Relaxed point defects in Pb2MgSe3 (Pnma)

Each is one defect in a periodic cell, named by the atoms that it adds and removes. Nearby atoms may have rearranged, and its site needn't be the most stable one. Unless it was free, the lattice is the bulk crystal's, which may come from another functional.

One Se vacancy (Mg12Pb24Se35, charge +2), relaxed in r2SCAN+rVV10:
71
Lattice="12.2466 0 0 0 12.665 0 0 0 12.883" pbc="T T T"
Pb 8.155 1.06 0.081
Pb 8.05 5.307 0.126
Pb 8.057 9.486 0.121
Se 1.436 5.214 0.754
Se 1.442 9.596 0.754
Se 5.495 1.044 1.532
Se 5.49 5.277 1.633
Se 5.497 9.484 1.634
Pb 0.121 7.397 2.145
Se 8.66 7.385 2.445
Se 8.736 3.172 2.462
Pb 0.001 3.349 2.483
Pb 0.003 11.448 2.494
Se 8.735 11.594 2.466
Mg 3.146 5.275 2.628
Mg 3.153 9.505 2.626
Mg 3.546 1.054 3.03
Mg 9.236 1.052 3.779
Mg 9.232 5.312 3.778
Mg 9.232 9.458 3.781
Se 2.536 3.14 3.91
Se 2.563 7.394 3.928
Se 2.539 11.635 3.92
Pb 6.337 3.19 4.293
Pb 6.246 7.372 4.267
Pb 6.338 11.551 4.294
Se 11.623 5.213 4.663
Se 11.623 9.564 4.674
Se 11.564 1.058 4.839
Se 7.621 1.041 5.742
Se 7.636 5.281 5.754
Se 7.636 9.455 5.757
Pb 1.965 5.303 6.285
Pb 1.983 9.447 6.287
Pb 1.839 1.049 6.371
Pb 10.315 3.166 6.548
Pb 10.328 11.615 6.549
Pb 10.297 7.39 6.681
Se 4.561 7.401 7.142
Se 4.566 3.185 7.159
Se 4.572 11.615 7.161
Se 0.668 7.381 7.946
Se 0.625 3.204 8.036
Se 0.629 11.562 8.031
Pb 5.917 5.288 8.625
Pb 5.923 9.512 8.63
Pb 5.889 1.067 8.657
Se 9.613 1.054 8.821
Se 9.713 5.317 8.873
Se 9.722 9.45 8.869
Mg 2.939 3.162 9.126
Mg 2.946 7.382 9.117
Mg 2.94 11.605 9.124
Mg 9.146 3.194 10.173
Mg 9.102 7.387 10.219
Mg 9.148 11.58 10.167
Pb 12.032 1.052 10.423
Se 3.498 5.281 10.43
Se 3.5 9.485 10.425
Se 3.394 1.051 10.476
Pb 12.124 5.273 10.778
Pb 12.122 9.497 10.793
Se 6.823 3.163 11.22
Se 6.825 11.619 11.213
Se 6.777 7.394 11.254
Se 10.781 3.099 12.119
Se 10.772 11.663 12.125
Se 10.694 7.374 12.2
Pb 4.352 3.23 12.715
Pb 4.358 11.531 12.712
Pb 4.266 7.382 12.75

One Se vacancy (Mg12Pb24Se35, charge -2), relaxed in r2SCAN+rVV10:
71
Lattice="12.2466 0 0 0 12.665 0 0 0 12.883" pbc="T T T"
Pb 7.965 5.286 0.147
Pb 7.968 9.503 0.141
Pb 7.188 1.037 0.235
Se 1.508 5.322 0.748
Se 1.504 9.494 0.742
Se 1.88 1.068 0.875
Se 5.448 5.218 1.57
Se 5.455 9.571 1.581
Pb 0.27 3.142 2.203
Pb 0.093 7.401 2.192
Pb 0.273 11.661 2.225
Se 8.606 3.133 2.417
Se 8.635 11.659 2.418
Se 8.688 7.39 2.45
Mg 3.17 5.283 2.66
Mg 3.168 9.496 2.651
Mg 3.628 1.054 2.894
Mg 9.283 1.071 3.712
Mg 9.156 5.225 3.747
Mg 9.151 9.562 3.741
Se 2.542 7.394 3.95
Se 2.595 3.199 3.994
Se 2.591 11.574 4
Pb 6.12 2.828 4.199
Pb 6.135 11.943 4.185
Pb 6.292 7.364 4.343
Se 11.515 5.25 4.748
Se 11.566 1.067 4.849
Se 11.513 9.53 4.765
Se 7.755 1.048 5.79
Se 7.73 5.367 5.828
Se 7.704 9.385 5.799
Pb 1.79 5.298 6.25
Pb 1.867 1.047 6.306
Pb 1.776 9.429 6.252
Pb 10.028 7.419 6.538
Pb 10.299 3.238 6.597
Pb 10.325 11.61 6.583
Se 4.651 3.16 7.149
Se 4.587 7.381 7.094
Se 4.661 11.648 7.133
Se 0.666 3.15 8.048
Se 0.604 7.357 8.006
Se 0.669 11.604 8.053
Pb 5.99 9.484 8.549
Pb 6.045 1.067 8.575
Pb 5.981 5.305 8.575
Se 9.786 1.048 8.965
Se 9.707 5.223 8.997
Mg 2.92 7.379 9.031
Se 9.697 9.51 8.968
Mg 2.991 3.22 9.072
Mg 3.007 11.549 9.058
Mg 9.134 7.375 10.233
Se 3.53 1.053 10.327
Mg 9.174 11.653 10.321
Mg 9.184 3.094 10.353
Se 3.523 5.313 10.384
Se 3.534 9.452 10.359
Pb 12.18 1.018 10.719
Pb 12.152 5.283 10.741
Pb 12.149 9.454 10.725
Se 6.773 11.55 11.132
Se 6.776 3.212 11.152
Se 6.793 7.395 11.255
Se 10.895 3.138 12.211
Se 10.728 7.367 12.201
Se 10.867 11.566 12.195
Pb 4.27 2.9 12.671
Pb 4.23 7.402 12.72
Pb 4.256 11.891 12.682

One Se vacancy (Mg12Pb24Se35, charge +1, atomic moments summing to 0.3 μB), relaxed in r2SCAN+rVV10:
71
Lattice="12.2466 0 0 0 12.665 0 0 0 12.883" pbc="T T T"
Pb 8.087 1.064 0.118
Pb 8.038 5.307 0.132
Pb 8.045 9.487 0.126
Se 1.48 5.235 0.744
Se 1.485 9.582 0.741
Se 5.407 1.041 1.602
Se 5.484 5.283 1.632
Se 5.49 9.475 1.637
Pb 0.132 7.402 2.141
Pb 0.151 3.168 2.374
Pb 0.175 11.658 2.368
Se 8.724 3.157 2.457
Se 8.691 7.384 2.457
Se 8.726 11.612 2.456
Mg 3.133 1.048 2.698
Mg 3.145 5.285 2.655
Mg 3.149 9.494 2.653
Mg 9.262 1.053 3.783
Mg 9.252 5.285 3.766
Mg 9.257 9.488 3.763
Se 2.602 3.157 3.965
Se 2.554 7.393 3.958
Se 2.608 11.612 3.984
Pb 6.301 3.149 4.272
Pb 6.284 7.371 4.279
Pb 6.307 11.59 4.259
Se 11.617 5.204 4.712
Se 11.618 9.571 4.722
Se 11.583 1.062 4.853
Se 7.631 1.039 5.737
Se 7.646 5.259 5.737
Se 7.65 9.474 5.734
Pb 1.903 5.285 6.296
Pb 1.903 9.457 6.294
Pb 1.895 1.047 6.357
Pb 10.326 3.187 6.558
Pb 10.327 7.406 6.602
Pb 10.345 11.606 6.559
Se 4.582 7.397 7.142
Se 4.58 3.179 7.175
Se 4.591 11.626 7.178
Se 0.652 7.374 8.017
Se 0.634 3.174 8.057
Se 0.641 11.59 8.051
Pb 5.935 5.292 8.623
Pb 5.939 9.507 8.621
Pb 5.907 1.069 8.665
Se 9.612 1.055 8.857
Se 9.703 5.299 8.885
Se 9.711 9.464 8.88
Mg 2.951 3.161 9.134
Mg 2.962 7.382 9.106
Mg 2.956 11.605 9.13
Mg 9.134 3.19 10.199
Mg 9.102 7.386 10.209
Mg 9.133 11.582 10.184
Se 3.517 5.282 10.425
Se 3.523 9.482 10.418
Pb 12.026 1.047 10.484
Se 3.419 1.051 10.484
Pb 12.102 5.272 10.746
Pb 12.112 9.495 10.763
Se 6.803 3.169 11.244
Se 6.807 11.612 11.233
Se 6.781 7.391 11.254
Se 10.77 3.106 12.14
Se 10.751 11.64 12.139
Se 10.705 7.379 12.187
Pb 4.32 3.226 12.736
Pb 4.243 7.381 12.745
Pb 4.333 11.534 12.735

One Se vacancy (Mg12Pb24Se35, charge -1, atomic moments summing to 0.4 μB), relaxed in r2SCAN+rVV10:
71
Lattice="12.2466 0 0 0 12.665 0 0 0 12.883" pbc="T T T"
Pb 7.987 5.287 0.146
Pb 7.995 9.499 0.134
Pb 7.203 1.042 0.31
Se 1.509 5.316 0.728
Se 1.515 9.494 0.718
Se 1.726 1.072 0.779
Se 5.461 5.218 1.601
Se 5.469 9.562 1.606
Pb 0.233 3.148 2.182
Pb 0.113 7.402 2.173
Pb 0.246 11.651 2.189
Se 8.64 3.14 2.432
Se 8.659 11.643 2.428
Se 8.683 7.388 2.459
Mg 3.161 9.5 2.643
Mg 3.511 1.056 2.707
Mg 3.159 5.279 2.651
Mg 9.297 1.063 3.726
Mg 9.203 9.539 3.745
Mg 9.198 5.242 3.755
Se 2.621 3.155 3.938
Se 2.553 7.394 3.943
Se 2.624 11.621 3.94
Pb 6.227 3.009 4.272
Pb 6.266 7.368 4.267
Pb 6.237 11.752 4.26
Se 11.59 1.065 4.841
Se 11.529 5.274 4.793
Se 11.532 9.517 4.802
Se 7.625 5.278 5.743
Se 7.617 9.471 5.722
Se 7.744 1.041 5.777
Pb 1.901 1.049 6.292
Pb 1.837 5.282 6.257
Pb 1.832 9.456 6.255
Pb 10.33 3.199 6.606
Pb 10.199 7.418 6.552
Pb 10.348 11.634 6.597
Se 4.584 7.382 7.115
Se 4.636 3.161 7.162
Se 4.651 11.63 7.154
Se 0.675 3.152 8.041
Se 0.625 7.369 7.971
Se 0.68 11.604 8.049
Pb 6.028 1.064 8.598
Pb 5.957 5.306 8.611
Pb 5.968 9.476 8.594
Se 9.674 9.514 8.946
Se 9.756 1.052 8.956
Se 9.679 5.231 8.963
Mg 2.987 3.2 9.094
Mg 2.927 7.379 9.056
Mg 3.001 11.566 9.086
Mg 9.121 7.377 10.215
Mg 9.153 3.107 10.328
Mg 9.15 11.652 10.306
Se 3.548 1.051 10.362
Se 3.513 5.303 10.404
Se 3.53 9.457 10.384
Pb 12.155 1.032 10.737
Pb 12.123 9.463 10.729
Pb 12.122 5.277 10.75
Se 6.759 3.192 11.202
Se 6.761 11.572 11.188
Se 6.788 7.39 11.26
Se 10.84 3.157 12.207
Se 10.707 7.37 12.198
Se 10.831 11.559 12.192
Pb 4.271 2.97 12.704
Pb 4.243 7.401 12.734
Pb 4.266 11.825 12.71

One Mg vacancy (Mg11Pb24Se36, charge -2), relaxed in r2SCAN+rVV10:
71
Lattice="12.2466 0 0 0 12.665 0 0 0 12.883" pbc="T T T"
Pb 4.111 3.025 0.024
Pb 4.112 11.737 0.021
Pb 7.862 1.055 0.139
Pb 7.966 5.246 0.122
Pb 7.972 9.537 0.125
Se 1.616 1.06 0.679
Se 1.53 5.299 0.719
Se 1.521 9.491 0.726
Se 5.455 1.049 1.617
Se 5.45 5.283 1.624
Se 5.45 9.483 1.625
Pb 0.14 7.387 2.183
Pb 0.325 3.105 2.256
Pb 0.316 11.672 2.266
Se 8.696 3.167 2.447
Se 8.735 7.387 2.469
Se 8.696 11.602 2.45
Mg 3.138 5.309 2.685
Mg 3.137 9.463 2.685
Mg 9.268 1.054 3.746
Mg 9.254 5.259 3.779
Mg 9.255 9.511 3.783
Se 2.632 3.206 3.984
Se 2.535 7.387 3.995
Se 2.634 11.573 3.985
Pb 6.23 3.122 4.193
Pb 6.234 11.608 4.194
Pb 6.296 7.363 4.259
Se 11.583 1.063 4.813
Se 11.574 5.268 4.825
Se 11.576 9.513 4.824
Se 7.617 1.035 5.685
Se 7.598 5.219 5.701
Se 7.596 9.51 5.702
Pb 2.02 1.055 6.136
Pb 1.951 5.127 6.2
Pb 1.957 9.644 6.203
Pb 10.36 3.156 6.617
Pb 10.427 7.395 6.572
Pb 10.366 11.644 6.614
Se 4.644 7.405 7.136
Se 4.617 3.168 7.173
Se 4.611 11.643 7.173
Se 0.689 3.112 8.001
Se 0.689 11.661 8.003
Se 0.597 7.383 8.101
Pb 6.011 1.074 8.635
Pb 5.949 5.299 8.658
Pb 5.949 9.517 8.652
Se 9.636 1.056 8.91
Se 9.638 5.248 8.912
Se 9.637 9.523 8.91
Mg 2.944 7.39 9.017
Mg 2.972 3.159 9.117
Mg 2.971 11.621 9.121
Mg 9.111 7.389 10.204
Mg 9.104 3.131 10.263
Mg 9.105 11.644 10.26
Se 3.581 1.06 10.428
Se 3.503 5.304 10.383
Se 3.503 9.476 10.385
Pb 12.088 5.274 10.607
Pb 12.09 9.491 10.609
Pb 12.19 1.045 10.99
Se 6.739 3.196 11.231
Se 6.776 7.394 11.228
Se 6.741 11.582 11.233
Se 10.765 7.376 12.121
Se 10.738 3.204 12.203
Se 10.733 11.547 12.201
Pb 4.195 7.383 12.708

One Pb vacancy (Mg12Pb23Se36, charge -2), relaxed in r2SCAN+rVV10:
71
Lattice="12.2466 0 0 0 12.665 0 0 0 12.883" pbc="T T T"
Pb 8.002 1.068 0.139
Pb 8.069 5.315 0.136
Pb 8.074 9.483 0.137
Se 1.518 5.298 0.69
Se 1.517 9.5 0.692
Se 1.549 1.07 0.771
Se 5.427 1.058 1.635
Se 5.444 5.297 1.587
Se 5.448 9.485 1.59
Pb 0.154 7.395 2.135
Pb 0.207 11.615 2.248
Pb 0.215 3.176 2.253
Se 8.692 3.175 2.47
Se 8.69 7.391 2.502
Se 8.696 11.608 2.469
Mg 3.133 5.294 2.666
Mg 3.134 9.491 2.665
Mg 3.117 1.061 2.8
Mg 9.304 1.061 3.784
Mg 9.259 5.268 3.799
Mg 9.255 9.517 3.799
Se 2.586 3.226 4.01
Se 2.544 7.393 3.982
Se 2.58 11.562 4.004
Pb 6.256 3.167 4.263
Pb 6.26 7.371 4.273
Pb 6.257 11.58 4.266
Se 11.637 1.064 4.765
Se 11.598 5.299 4.807
Se 11.596 9.494 4.804
Se 7.597 1.041 5.69
Se 7.617 5.28 5.726
Se 7.612 9.463 5.724
Pb 1.891 5.174 6.332
Pb 1.886 9.586 6.329
Pb 10.534 3.094 6.538
Pb 10.525 11.707 6.529
Pb 10.356 7.4 6.597
Se 4.67 3.233 7.146
Se 4.665 11.598 7.141
Se 4.596 7.415 7.153
Se 0.644 7.382 8.057
Se 0.587 3.276 8.233
Se 0.58 11.493 8.227
Pb 5.987 1.078 8.577
Pb 5.962 5.313 8.629
Pb 5.957 9.521 8.64
Se 9.66 1.06 8.897
Se 9.624 5.306 8.899
Se 9.611 9.476 8.896
Mg 2.973 3.093 9.014
Mg 2.964 11.7 9.005
Mg 2.968 7.392 9.098
Mg 9.109 3.182 10.198
Mg 9.075 7.391 10.229
Mg 9.108 11.607 10.197
Se 3.565 1.06 10.407
Se 3.51 5.247 10.369
Se 3.498 9.544 10.366
Pb 12.081 5.264 10.608
Pb 12.076 9.514 10.596
Pb 12.087 1.061 10.654
Se 6.791 3.179 11.261
Se 6.762 7.401 11.293
Se 6.792 11.613 11.262
Se 10.727 3.161 12.149
Se 10.729 11.6 12.145
Se 10.629 7.378 12.214
Pb 4.201 7.394 12.722
Pb 4.228 11.607 12.747
Pb 4.222 3.178 12.756

One interstitial Se atom (Mg12Pb24Se37, charge -2), loosely relaxed in r2SCAN+rVV10:
73
Lattice="12.2466 0 0 0 12.665 0 0 0 12.883" pbc="T T T"
Pb 8.029 1.059 0.124
Pb 8.037 5.296 0.121
Pb 7.983 9.525 0.1
Se 1.589 1.11 0.616
Se 1.616 5.173 0.597
Se 1.866 9.486 0.746
Se 10.764 9.469 1.229
Se 5.428 1.086 1.633
Se 5.435 5.223 1.619
Se 5.515 9.507 1.644
Pb 0.149 3.147 2.033
Pb 0.241 7.364 2.158
Pb 0.155 11.632 2.237
Se 8.736 3.174 2.474
Se 8.469 7.263 2.454
Se 8.523 11.736 2.463
Mg 3.11 1.064 2.646
Mg 3.127 5.241 2.64
Mg 3.27 9.5 2.816
Mg 9.356 9.481 3.482
Mg 9.243 1.077 3.797
Mg 9.243 5.282 3.789
Se 2.489 3.162 3.955
Se 2.717 7.351 4.023
Se 2.699 11.629 4.033
Pb 6.266 3.148 4.204
Pb 6.254 7.348 4.326
Pb 6.278 11.603 4.308
Se 11.585 0.982 4.777
Se 11.578 5.368 4.789
Se 11.636 9.5 4.82
Se 7.799 9.478 5.606
Se 7.609 1.077 5.738
Se 7.61 5.214 5.738
Pb 1.911 1.023 6.281
Pb 1.929 5.3 6.281
Pb 1.895 9.503 6.33
Pb 10.327 3.19 6.503
Pb 10.355 11.545 6.542
Pb 10.367 7.468 6.556
Se 4.589 3.196 7.109
Se 4.674 7.437 7.21
Se 4.669 11.605 7.194
Se 0.666 3.162 7.914
Se 0.674 11.604 8.05
Se 0.682 7.387 8.053
Pb 5.976 5.266 8.648
Pb 5.955 1.11 8.656
Pb 6.036 9.528 8.682
Se 9.69 1.11 8.767
Se 9.711 5.214 8.772
Se 9.738 9.503 9.022
Mg 2.963 3.175 9.05
Mg 2.992 7.417 9.113
Mg 2.988 11.59 9.1
Mg 9.138 7.309 10.138
Mg 9.116 11.693 10.138
Mg 9.076 3.166 10.154
Se 3.515 1.067 10.359
Se 3.545 5.276 10.362
Se 3.611 9.508 10.414
Pb 12.114 1.176 10.539
Pb 12.138 5.135 10.533
Se 6.768 3.171 11.168
Se 6.808 7.337 11.182
Se 6.785 11.693 11.175
Pb 11.919 9.51 11.398
Se 10.723 3.161 12.09
Se 10.7 6.905 12.083
Se 10.652 12.085 12.105
Pb 4.153 3.162 12.733
Pb 4.272 7.41 12.779
Pb 4.251 11.593 12.783

One interstitial Se atom (Mg12Pb24Se37, charge -1, atomic moments summing to 0.7 μB), relaxed in r2SCAN+rVV10:
73
Lattice="12.2466 0 0 0 12.665 0 0 0 12.883" pbc="T T T"
Pb 7.841 9.526 0.047
Pb 8.045 1.068 0.13
Pb 8.044 5.303 0.115
Se 1.574 1.092 0.679
Se 1.559 5.27 0.673
Se 1.815 9.518 0.749
Se 10.661 9.506 1.011
Se 5.448 1.09 1.626
Se 5.454 5.255 1.625
Se 5.474 9.509 1.679
Pb 0.153 3.168 2.097
Pb 0.275 7.416 2.202
Pb 0.249 11.634 2.262
Se 8.551 7.3 2.424
Se 8.54 11.752 2.448
Se 8.739 3.183 2.457
Mg 3.142 1.08 2.671
Mg 3.144 5.247 2.658
Mg 3.234 9.501 2.818
Mg 9.379 9.527 3.459
Mg 9.257 1.089 3.79
Mg 9.257 5.29 3.771
Se 2.51 3.17 3.974
Se 2.661 7.354 4.027
Se 2.666 11.635 4.039
Pb 6.288 3.168 4.211
Pb 6.311 7.389 4.303
Pb 6.306 11.615 4.308
Se 11.599 0.987 4.774
Se 11.59 5.34 4.785
Se 11.635 9.494 4.793
Se 7.814 9.503 5.603
Se 7.631 1.096 5.745
Se 7.629 5.247 5.727
Pb 1.908 1.024 6.3
Pb 1.921 5.286 6.301
Pb 1.891 9.492 6.345
Pb 10.323 3.185 6.519
Pb 10.358 7.453 6.536
Pb 10.356 11.559 6.536
Se 4.58 3.199 7.111
Se 4.656 7.436 7.181
Se 4.652 11.614 7.186
Se 0.656 3.137 7.956
Se 0.662 7.386 8.076
Se 0.666 11.584 8.063
Pb 5.949 1.105 8.646
Pb 5.956 5.271 8.63
Pb 6.01 9.526 8.665
Se 9.706 1.063 8.816
Se 9.701 5.194 8.788
Se 9.738 9.476 9.019
Mg 2.97 3.179 9.065
Mg 2.989 7.41 9.106
Mg 2.987 11.598 9.108
Mg 9.114 7.291 10.146
Mg 9.094 3.141 10.173
Mg 9.111 11.645 10.173
Se 3.5 1.071 10.384
Se 3.526 5.281 10.384
Se 3.591 9.505 10.418
Pb 12.141 5.101 10.528
Pb 12.146 1.137 10.553
Se 6.772 3.182 11.184
Se 6.774 7.32 11.168
Pb 11.97 9.419 11.17
Se 6.76 11.722 11.151
Se 10.745 3.109 12.105
Se 10.712 6.9 12.071
Se 10.703 11.962 12.141
Pb 4.234 3.165 12.74
Pb 4.238 7.398 12.785
Pb 4.229 11.606 12.792

One interstitial Mg atom (Mg13Pb24Se36, charge +2), relaxed in r2SCAN+rVV10:
73
Lattice="12.2466 0 0 0 12.665 0 0 0 12.883" pbc="T T T"
Pb 8.411 1.4 0.036
Pb 8.478 9.165 0.038
Pb 8.017 5.286 0.147
Se 1.535 1.039 0.717
Se 1.498 5.284 0.718
Se 1.527 9.528 0.723
Mg 6.601 11.595 1.182
Se 5.456 5.274 1.619
Se 5.468 1.117 1.694
Se 5.457 9.426 1.711
Pb 0.166 3.19 2.227
Pb 0.163 7.371 2.235
Pb 0.1 11.612 2.181
Se 8.832 11.609 2.422
Se 8.709 3.162 2.487
Se 8.697 7.399 2.492
Mg 3.141 1.033 2.707
Mg 3.128 5.275 2.665
Mg 3.132 9.519 2.712
Mg 9.199 1.042 3.801
Mg 9.27 5.281 3.777
Mg 9.191 9.517 3.81
Se 2.558 3.167 3.994
Se 2.554 7.384 3.996
Se 2.55 11.613 4.04
Pb 6.242 3.148 4.288
Pb 6.231 7.373 4.297
Pb 6.094 11.588 4.68
Se 11.556 1.048 4.807
Se 11.606 5.28 4.782
Se 11.553 9.514 4.804
Se 7.64 5.261 5.724
Se 7.629 1.064 5.791
Se 7.627 9.452 5.802
Pb 1.82 1.048 6.28
Pb 1.903 5.266 6.302
Pb 1.815 9.47 6.28
Pb 10.356 3.169 6.533
Pb 10.343 7.414 6.541
Pb 10.296 11.623 6.6
Se 4.624 3.148 7.192
Se 4.617 7.455 7.198
Se 4.656 11.636 7.236
Se 0.629 3.185 8.104
Se 0.632 7.351 8.088
Se 0.61 11.6 8.071
Pb 5.963 5.3 8.571
Pb 6.01 1.103 8.721
Pb 6.001 9.498 8.739
Se 9.71 5.272 8.822
Se 9.653 1.02 8.926
Se 9.655 9.522 8.928
Mg 2.968 3.162 9.114
Mg 2.961 7.391 9.121
Mg 2.92 11.607 9.073
Mg 9.13 3.201 10.13
Mg 9.13 7.345 10.128
Mg 9.048 11.61 10.301
Se 3.517 1.023 10.412
Se 3.54 5.276 10.428
Se 3.505 9.533 10.422
Pb 12.119 5.258 10.535
Pb 12.093 1.031 10.623
Pb 12.096 9.502 10.623
Se 6.827 3.198 11.258
Se 6.834 7.385 11.263
Se 6.8 11.621 11.483
Se 10.733 3.155 12.129
Se 10.727 7.365 12.135
Se 10.795 11.588 12.156
Pb 3.652 11.618 12.638
Pb 4.246 3.192 12.738
Pb 4.264 7.374 12.747

One interstitial Pb atom (Mg12Pb25Se36, charge +4), relaxed in r2SCAN+rVV10:
73
Lattice="12.2466 0 0 0 12.665 0 0 0 12.883" pbc="T T T"
Pb 8.663 1.52 0.023
Pb 8.663 9.054 0.012
Pb 8.001 5.288 0.119
Se 1.495 1.043 0.702
Se 1.531 5.288 0.697
Se 1.48 9.528 0.7
Pb 6.521 11.633 1.085
Se 5.456 5.263 1.586
Se 5.504 9.3 1.826
Se 5.508 1.294 1.86
Pb 0.095 11.617 2.202
Pb 0.158 3.245 2.28
Pb 0.15 7.318 2.281
Se 8.935 11.609 2.353
Se 8.733 3.162 2.478
Se 8.708 7.402 2.469
Mg 3.09 1.041 2.694
Mg 3.141 5.274 2.664
Mg 3.091 9.518 2.684
Mg 9.29 5.288 3.749
Mg 9.189 1.056 3.811
Mg 9.17 9.5 3.814
Se 2.585 3.17 4.002
Se 2.574 7.395 3.982
Se 2.551 11.61 4.009
Pb 6.249 3.158 4.411
Pb 6.233 7.365 4.374
Se 11.632 5.283 4.738
Se 11.568 1.027 4.76
Se 11.55 9.518 4.759
Pb 6.025 11.589 4.77
Se 7.694 5.279 5.733
Se 7.637 1.045 5.8
Se 7.616 9.461 5.802
Pb 1.834 1.029 6.264
Pb 1.92 5.274 6.273
Pb 1.821 9.489 6.263
Pb 10.376 3.136 6.509
Pb 10.331 7.433 6.52
Pb 10.3 11.617 6.6
Se 4.669 3.155 7.211
Se 4.636 7.459 7.207
Se 4.656 11.644 7.253
Se 0.603 11.602 8.043
Se 0.644 3.197 8.063
Se 0.627 7.352 8.056
Pb 6.003 5.315 8.59
Pb 6.009 1.1 8.77
Se 9.717 5.27 8.754
Pb 5.988 9.495 8.774
Se 9.651 1.035 8.899
Se 9.629 9.51 8.901
Mg 2.967 3.141 9.09
Mg 2.947 7.406 9.095
Mg 2.906 11.606 9.051
Mg 9.127 3.225 10.089
Mg 9.121 7.317 10.092
Mg 9.097 11.613 10.291
Se 3.488 1.015 10.417
Se 3.547 5.277 10.404
Pb 12.169 5.275 10.352
Se 3.472 9.537 10.421
Pb 12.095 9.495 10.545
Pb 12.107 1.04 10.55
Se 6.853 3.164 11.272
Se 6.844 7.406 11.267
Se 6.723 11.612 11.303
Se 10.783 3.209 12.076
Se 10.773 7.323 12.08
Se 10.843 11.596 12.116
Pb 3.341 11.594 12.611
Pb 4.199 3.255 12.67
Pb 4.196 7.263 12.679

One interstitial Pb atom (Mg12Pb25Se36, charge +2), loosely relaxed in r2SCAN+rVV10:
73
Lattice="12.2466 0 0 0 12.665 0 0 0 12.883" pbc="T T T"
Pb 7.978 1.102 0.026
Pb 7.998 9.46 0.03
Pb 8.096 5.225 0.115
Se 1.484 1.095 0.639
Se 1.509 5.294 0.629
Se 1.498 9.477 0.645
Se 5.439 9.489 1.549
Se 5.431 1.069 1.562
Se 5.437 5.273 1.602
Pb 0.115 3.186 2.089
Pb 0.117 7.38 2.097
Pb 0.173 11.615 2.108
Se 8.748 11.61 2.3
Se 8.623 3.183 2.404
Se 8.641 7.388 2.388
Mg 3.086 1.07 2.606
Mg 3.091 5.275 2.622
Mg 3.101 9.485 2.612
Mg 9.31 1.038 3.646
Mg 9.314 9.515 3.644
Mg 9.193 5.292 3.732
Pb 6.219 11.6 3.725
Se 2.518 3.173 3.918
Se 2.538 7.386 3.928
Se 2.597 11.612 3.909
Pb 6.15 3.226 4.089
Pb 6.152 7.283 4.051
Se 11.632 1.097 4.692
Se 11.519 5.283 4.749
Se 11.633 9.465 4.709
Se 7.56 1.073 5.494
Se 7.539 9.435 5.461
Se 7.504 5.272 5.633
Pb 1.798 5.252 6.247
Pb 2.014 1.098 6.256
Pb 1.987 9.411 6.259
Pb 10.73 11.628 6.4
Pb 10.294 3.164 6.479
Pb 10.296 7.393 6.494
Se 4.485 3.198 7.116
Se 4.59 11.693 7.137
Se 4.535 7.442 7.151
Pb 7.471 11.55 7.267
Se 0.573 3.135 7.968
Se 0.581 7.398 7.977
Se 0.725 11.609 8.059
Pb 5.898 5.295 8.527
Se 9.63 1.052 8.84
Se 9.625 5.272 8.793
Pb 5.734 1.296 8.872
Se 9.631 9.489 8.853
Pb 5.788 9.261 8.998
Mg 2.841 3.221 9.071
Mg 2.858 7.341 9.066
Mg 3.026 11.61 9.12
Mg 9.038 3.174 10.111
Mg 9.052 7.363 10.126
Mg 9.107 11.611 10.196
Se 3.378 1.109 10.44
Se 3.5 5.281 10.392
Se 3.375 9.46 10.443
Pb 12.026 1.061 10.631
Pb 12.003 5.271 10.622
Pb 12.036 9.474 10.652
Se 6.715 3.212 11.198
Se 6.707 7.367 11.163
Se 6.721 11.632 11.166
Se 10.623 3.188 12.111
Se 10.644 7.354 12.116
Se 10.73 11.596 12.117
Pb 4.132 3.215 12.694
Pb 4.129 7.324 12.708
Pb 4.196 11.604 12.734

One interstitial Pb atom (Mg12Pb25Se36, charge +3, atomic moments summing to 0.7 μB), relaxed in r2SCAN+rVV10:
73
Lattice="12.2466 0 0 0 12.665 0 0 0 12.883" pbc="T T T"
Pb 8.649 1.485 0.034
Pb 8.68 9.069 0.045
Pb 7.999 5.287 0.128
Se 1.466 1.037 0.715
Se 1.499 5.293 0.718
Se 1.471 9.54 0.711
Pb 6.526 11.599 0.916
Se 5.456 5.271 1.61
Se 5.449 1.298 1.854
Se 5.458 9.242 1.873
Pb 0.062 11.612 2.245
Pb 0.134 3.268 2.299
Pb 0.13 7.311 2.3
Se 8.953 11.605 2.423
Se 8.718 3.153 2.471
Se 8.713 7.401 2.477
Mg 3.073 1.05 2.709
Mg 3.128 5.279 2.661
Mg 3.077 9.511 2.703
Mg 9.195 1.053 3.819
Mg 9.292 5.277 3.753
Mg 9.185 9.499 3.829
Se 2.549 3.182 4.005
Se 2.543 7.384 4
Se 2.545 11.613 4.033
Pb 6.227 3.155 4.381
Pb 6.214 7.359 4.38
Se 11.638 5.278 4.721
Pb 6.068 11.585 4.693
Se 11.578 1.045 4.78
Se 11.57 9.512 4.783
Se 7.705 5.26 5.737
Se 7.626 1.055 5.795
Se 7.614 9.451 5.805
Pb 1.852 1.044 6.282
Pb 2.008 5.272 6.303
Pb 1.844 9.474 6.283
Pb 10.365 3.156 6.518
Pb 10.342 7.412 6.528
Pb 10.33 11.618 6.571
Se 4.597 3.192 7.17
Se 4.584 7.419 7.174
Se 4.672 11.64 7.223
Se 0.641 3.209 8.084
Se 0.637 7.339 8.077
Se 0.619 11.604 8.06
Pb 5.952 5.307 8.561
Pb 6.016 1.077 8.766
Se 9.718 5.273 8.777
Pb 6.005 9.522 8.779
Se 9.689 1.065 8.861
Se 9.683 9.477 8.865
Mg 2.942 11.604 9.047
Mg 2.97 3.156 9.114
Mg 2.961 7.405 9.123
Mg 9.125 3.219 10.096
Mg 9.122 7.327 10.103
Mg 9.128 11.608 10.198
Se 3.483 1.018 10.416
Se 3.538 5.279 10.424
Pb 12.183 5.269 10.351
Se 3.484 9.541 10.429
Pb 12.115 1.044 10.554
Pb 12.116 9.493 10.555
Se 6.73 11.641 10.981
Se 6.858 3.157 11.283
Se 6.856 7.426 11.287
Se 10.764 3.193 12.089
Se 10.767 7.336 12.095
Se 10.81 11.593 12.094
Pb 4.24 3.223 12.726
Pb 4.243 7.334 12.736
Pb 3.321 11.632 12.662
